Relaxed surfaces of Pd5SiSc (P4/mmm)

Miller indices refer to the conventional cell with roughly a = 4.0 Å, c = 6.8 Å. A slab's termination, or an adsorbate's site, needn't be the most stable one. Unless it was free, the lattice is the bulk crystal's, which may come from another functional.

A (112) slab (20 Pd, 4 Sc and 4 Si atoms), relaxed in RPBE:
28
Lattice="5.6755 0 0 0 9.0549 0 0 0 21.9316" pbc="T T F"
Pd 1.403 2.979 7.453
Pd 4.272 2.979 7.453
Pd 0 5.484 7.651
Sc 2.838 5.499 7.75
Si 2.838 0.982 7.762
Pd 1.42 8.046 7.847
Pd 4.255 8.046 7.847
Pd 1.405 1.217 9.707
Pd 4.271 1.217 9.707
Sc 0 3.721 9.798
Pd 2.838 3.701 9.812
Si 0 8.255 9.833
Pd 1.426 6.233 10.052
Pd 4.249 6.233 10.052
Pd 1.412 8.481 11.88
Pd 4.264 8.481 11.88
Sc 2.838 1.938 12.133
Pd 0 1.958 12.12
Si 2.838 6.459 12.099
Pd 1.433 4.443 12.225
Pd 4.242 4.443 12.225
Pd 1.418 6.668 14.085
Pd 4.258 6.668 14.085
Sc 0 0.16 14.182
Si 0 4.677 14.17
Pd 2.838 0.175 14.281
Pd 1.435 2.68 14.479
Pd 4.241 2.68 14.479

A (112) slab with O added as an adsorbate (1 O, 20 Pd, 4 Sc and 4 Si atoms), relaxed in RPBE with the first 14 atoms held:
29
Lattice="5.6755 0 0 0 9.0549 0 0 0 21.9316" pbc="T T F"
Pd 1.403 2.979 6.203
Pd 4.272 2.979 6.203
Pd 0 5.484 6.401
Si 2.838 0.982 6.512
Sc 2.838 5.499 6.5
Pd 1.42 8.046 6.597
Pd 4.255 8.046 6.597
Pd 1.405 1.217 8.457
Pd 4.271 1.217 8.457
Sc 0 3.721 8.548
Pd 2.838 3.701 8.562
Si 0 8.255 8.583
Pd 1.426 6.233 8.802
Pd 4.249 6.233 8.802
Pd 1.395 8.477 10.635
Pd 4.25 8.488 10.654
Si 2.84 6.482 10.831
Sc 2.843 1.924 10.877
Pd 5.667 1.958 10.874
Pd 4.249 4.45 10.935
Pd 1.456 4.426 10.972
Pd 1.451 6.623 12.834
Pd 4.257 6.642 12.828
Si 0 4.693 12.877
Pd 2.89 0.176 13.047
Sc 0.015 0.151 13.125
Pd 4.185 2.797 13.204
Pd 1.374 2.776 13.272
O 1.291 0.904 14.323

A (112) slab with O added as an adsorbate (1 O, 20 Pd, 4 Sc and 4 Si atoms), relaxed in RPBE with the first 14 atoms held:
29
Lattice="5.6755 0 0 0 9.0549 0 0 0 21.9316" pbc="T T F"
Pd 1.403 2.979 6.203
Pd 4.272 2.979 6.203
Pd 0 5.484 6.401
Si 2.838 0.982 6.512
Sc 2.838 5.499 6.5
Pd 1.42 8.046 6.597
Pd 4.255 8.046 6.597
Pd 1.405 1.217 8.457
Pd 4.271 1.217 8.457
Sc 0 3.721 8.548
Pd 2.838 3.701 8.562
Si 0 8.255 8.583
Pd 1.426 6.233 8.802
Pd 4.249 6.233 8.802
Pd 1.424 8.479 10.613
Pd 4.291 8.492 10.656
Si 2.844 6.489 10.849
Sc 2.855 1.912 10.883
Pd 0.03 1.978 10.865
Pd 4.252 4.436 10.927
Pd 1.467 4.485 10.974
Pd 4.238 6.579 12.812
Si 0.009 4.629 12.864
Pd 1.395 6.597 12.889
Pd 2.854 0.138 13.054
Sc 5.631 0.22 13.108
Pd 1.457 2.733 13.235
Pd 4.224 2.727 13.213
O 1.178 8.3 14.178

A (112) slab with CO added as an adsorbate (1 C, 1 O, 20 Pd, 4 Sc and 4 Si atoms), relaxed in RPBE with the first 14 atoms held:
30
Lattice="5.6755 0 0 0 9.0549 0 0 0 21.9316" pbc="T T F"
Pd 1.403 2.979 6.203
Pd 4.272 2.979 6.203
Pd 0 5.484 6.401
Si 2.838 0.982 6.512
Sc 2.838 5.499 6.5
Pd 1.42 8.046 6.597
Pd 4.255 8.046 6.597
Pd 1.405 1.217 8.457
Pd 4.271 1.217 8.457
Sc 0 3.721 8.548
Pd 2.838 3.701 8.562
Si 0 8.255 8.583
Pd 1.426 6.233 8.802
Pd 4.249 6.233 8.802
Pd 1.419 8.493 10.645
Pd 4.257 8.49 10.644
Sc 2.839 1.945 10.849
Si 2.836 6.447 10.832
Pd 0 1.946 10.877
Pd 1.434 4.431 10.991
Pd 4.243 4.432 10.991
Pd 1.418 6.697 12.819
Pd 4.252 6.694 12.822
Sc 5.673 0.102 12.91
Si 0 4.714 12.928
Pd 2.833 0.217 13.126
Pd 1.437 2.676 13.261
Pd 4.24 2.671 13.258
C 2.838 1.774 14.577
O 2.84 1.731 15.763
